Relaxed structures: Fm-3m Co2MnGe(100) on Pbca PdSe2(001)

2 cells of Co2MnGe(100) on 1 of PdSe2(001), with [010] along [100]; the film is strained by +4.1% and +1.9% in the plane and −3.3% along its normal. The learned potential PET-MAD placed the film on the substrate, for up to three pairs of terminations. DFT then relaxed up to 6 Å on each side of the interface, with the rest of the substrate held and the rest of the film rigid, and the same atoms of each slab alone.

The interface (20 Co, 10 Ge, 10 Mn, 12 Pd and 24 Se atoms), relaxed in r2SCAN+rVV10:
76
Lattice="5.7768 0 0 0 5.9009 0 0 0 48" pbc="T T F"
Se 3.528 2.279 6.678
Se 5.144 5.23 6.679
Pd 2.916 0.036 7.464
Pd 5.754 2.988 7.468
Se 0.643 0.716 8.123
Se 2.252 3.667 8.123
Se 3.531 0.692 10.49
Se 5.135 3.641 10.491
Pd 0 0 11.194
Pd 2.888 2.95 11.194
Se 0.646 2.25 11.916
Se 2.242 5.2 11.916
Se 3.534 2.25 14.345
Se 5.131 5.2 14.345
Pd 2.888 0 15.067
Pd 0 2.95 15.067
Se 0.646 0.701 15.789
Se 2.242 3.651 15.789
Se 3.534 0.701 18.218
Se 5.131 3.651 18.218
Pd 0 0 18.939
Pd 2.888 2.95 18.939
Se 0.646 2.25 19.661
Se 2.242 5.2 19.661
Se 3.534 2.25 22.09
Se 5.131 5.2 22.09
Pd 2.888 0 22.812
Pd 0 2.95 22.812
Se 0.653 0.691 23.529
Se 2.239 3.641 23.527
Se 5.138 3.454 25.593
Se 3.66 0.513 25.709
Pd 0.001 5.612 26.5
Pd 3.1 2.642 26.683
Se 2.222 4.896 27.196
Se 0.823 1.875 27.747
Co 5.1 0.32 28.933
Co 2.529 0.58 28.946
Co 5.205 3.521 28.863
Co 2.293 3.442 29.019
Mn 0.849 1.937 30.335
Ge 3.795 2.035 30.371
Mn 3.759 4.847 30.363
Ge 0.854 4.873 30.366
Co 2.308 0.46 31.7
Co 5.184 0.459 31.695
Co 2.288 3.41 31.744
Co 5.206 3.404 31.745
Ge 0.861 1.923 33.113
Mn 3.743 1.926 33.103
Mn 0.856 4.898 33.103
Ge 3.741 4.89 33.113
Co 2.3 0.459 34.486
Co 5.189 0.459 34.486
Co 2.3 3.409 34.486
Co 5.189 3.409 34.486
Mn 0.856 1.934 35.857
Ge 3.744 1.934 35.857
Ge 0.856 4.885 35.857
Mn 3.744 4.885 35.857
Co 2.3 0.459 37.227
Co 5.189 0.459 37.227
Co 2.3 3.409 37.227
Co 5.189 3.409 37.227
Ge 0.856 1.934 38.598
Mn 3.744 1.934 38.598
Mn 0.856 4.885 38.598
Ge 3.744 4.885 38.598
Co 2.3 0.459 39.969
Co 5.189 0.459 39.969
Co 2.3 3.409 39.969
Co 5.189 3.409 39.969
Mn 0.856 1.934 41.34
Ge 3.744 1.934 41.34
Ge 0.856 4.885 41.34
Mn 3.744 4.885 41.34

The strained slab of Fm-3m Co2MnGe(100) alone (20 Co, 10 Ge and 10 Mn atoms), relaxed in r2SCAN+rVV10:
40
Lattice="5.7768 0 0 0 5.9009 0 0 0 25.6" pbc="T T F"
Co 2.346 0.319 6.493
Co 5.235 0.322 6.493
Co 2.347 3.273 6.493
Co 5.235 3.27 6.493
Mn 0.903 1.796 7.994
Ge 3.79 1.796 7.975
Ge 0.902 4.746 7.975
Mn 3.791 4.746 7.994
Co 2.346 0.32 9.354
Co 5.235 0.321 9.354
Co 2.346 3.271 9.354
Co 5.235 3.271 9.354
Ge 0.902 1.796 10.745
Mn 3.791 1.796 10.73
Mn 0.902 4.746 10.73
Ge 3.791 4.746 10.745
Co 2.346 0.321 12.115
Co 5.235 0.321 12.115
Co 2.346 3.271 12.115
Co 5.235 3.271 12.115
Mn 0.902 1.796 13.485
Ge 3.791 1.796 13.485
Ge 0.902 4.746 13.485
Mn 3.791 4.746 13.485
Co 2.346 0.321 14.856
Co 5.235 0.321 14.856
Co 2.346 3.271 14.856
Co 5.235 3.271 14.856
Ge 0.902 1.796 16.227
Mn 3.791 1.796 16.227
Mn 0.902 4.746 16.227
Ge 3.791 4.746 16.227
Co 2.346 0.321 17.597
Co 5.235 0.321 17.597
Co 2.346 3.271 17.597
Co 5.235 3.271 17.597
Mn 0.902 1.796 18.968
Ge 3.791 1.796 18.968
Ge 0.902 4.746 18.968
Mn 3.791 4.746 18.968

The interface (20 Co, 10 Ge, 10 Mn, 12 Pd and 24 Se atoms), relaxed in r2SCAN+rVV10:
76
Lattice="5.7768 0 0 0 5.9009 0 0 0 50.4" pbc="T T F"
Se 3.528 2.279 7.628
Se 5.144 5.23 7.628
Pd 2.916 0.036 8.413
Pd 5.754 2.988 8.418
Se 0.643 0.716 9.072
Se 2.252 3.667 9.073
Se 3.531 0.692 11.439
Se 5.135 3.641 11.44
Pd 0 0 12.144
Pd 2.888 2.95 12.144
Se 0.646 2.25 12.866
Se 2.242 5.2 12.866
Se 3.534 2.25 15.294
Se 5.131 5.2 15.294
Pd 2.888 0 16.016
Pd 0 2.95 16.016
Se 0.646 0.701 16.738
Se 2.242 3.651 16.738
Se 3.534 0.701 19.167
Se 5.131 3.651 19.167
Pd 0 0 19.889
Pd 2.888 2.95 19.889
Se 0.646 2.25 20.611
Se 2.242 5.2 20.611
Se 3.534 2.25 23.04
Se 5.131 5.2 23.04
Pd 2.888 0 23.761
Pd 0 2.95 23.761
Se 0.645 0.695 24.484
Se 2.243 3.645 24.483
Se 5.078 3.417 26.849
Se 3.573 0.468 26.851
Pd 2.918 2.66 27.694
Pd 5.731 5.609 27.694
Se 0.642 1.971 28.292
Se 2.231 4.923 28.294
Mn 5.74 2.276 30.706
Mn 2.916 5.224 30.707
Ge 2.908 2.249 30.864
Ge 5.742 5.199 30.864
Co 1.433 0.785 32.12
Co 1.442 3.737 32.12
Co 4.33 0.781 32.151
Co 4.322 3.73 32.151
Mn 2.873 2.253 33.559
Ge 5.775 2.256 33.554
Mn 0 5.203 33.56
Ge 2.877 5.207 33.554
Co 1.436 0.775 34.922
Co 4.324 0.777 34.919
Co 1.437 3.727 34.922
Co 4.325 3.727 34.919
Ge 2.881 2.249 36.306
Mn 5.769 2.249 36.306
Mn 2.881 5.199 36.306
Ge 5.769 5.199 36.306
Co 1.436 0.774 37.677
Co 4.325 0.774 37.677
Co 1.436 3.724 37.677
Co 4.325 3.724 37.677
Mn 2.881 2.249 39.048
Ge 5.769 2.249 39.048
Ge 2.881 5.199 39.048
Mn 5.769 5.199 39.048
Co 1.436 0.774 40.418
Co 4.325 0.774 40.418
Co 1.436 3.724 40.418
Co 4.325 3.724 40.418
Ge 2.881 2.249 41.789
Mn 5.769 2.249 41.789
Mn 2.881 5.199 41.789
Ge 5.769 5.199 41.789
Co 1.436 0.774 43.16
Co 4.325 0.774 43.16
Co 1.436 3.724 43.16
Co 4.325 3.724 43.16

The strained slab of Fm-3m Co2MnGe(100) alone (20 Co, 10 Ge and 10 Mn atoms), relaxed in r2SCAN+rVV10:
40
Lattice="5.7768 0 0 0 5.9009 0 0 0 25.6" pbc="T T F"
Mn 0.008 1.864 6.533
Mn 2.896 4.815 6.533
Ge 2.894 1.862 6.659
Ge 0.006 4.812 6.659
Co 1.45 0.386 7.931
Co 4.34 0.388 7.931
Co 1.451 3.339 7.931
Co 4.339 3.337 7.931
Ge 0.007 1.863 9.371
Mn 2.894 1.862 9.36
Mn 0.006 4.812 9.36
Ge 2.895 4.813 9.371
Co 1.45 0.386 10.728
Co 4.339 0.387 10.729
Co 1.45 3.338 10.728
Co 4.338 3.337 10.729
Mn 0.006 1.862 12.115
Ge 2.894 1.862 12.115
Ge 0.006 4.812 12.115
Mn 2.894 4.812 12.115
Co 1.45 0.387 13.485
Co 4.339 0.387 13.485
Co 1.45 3.337 13.485
Co 4.339 3.337 13.485
Ge 0.006 1.862 14.856
Mn 2.894 1.862 14.856
Mn 0.006 4.812 14.856
Ge 2.894 4.812 14.856
Co 1.45 0.387 16.227
Co 4.339 0.387 16.227
Co 1.45 3.337 16.227
Co 4.339 3.337 16.227
Mn 0.006 1.862 17.597
Ge 2.894 1.862 17.597
Ge 0.006 4.812 17.597
Mn 2.894 4.812 17.597
Co 1.45 0.387 18.968
Co 4.339 0.387 18.968
Co 1.45 3.337 18.968
Co 4.339 3.337 18.968
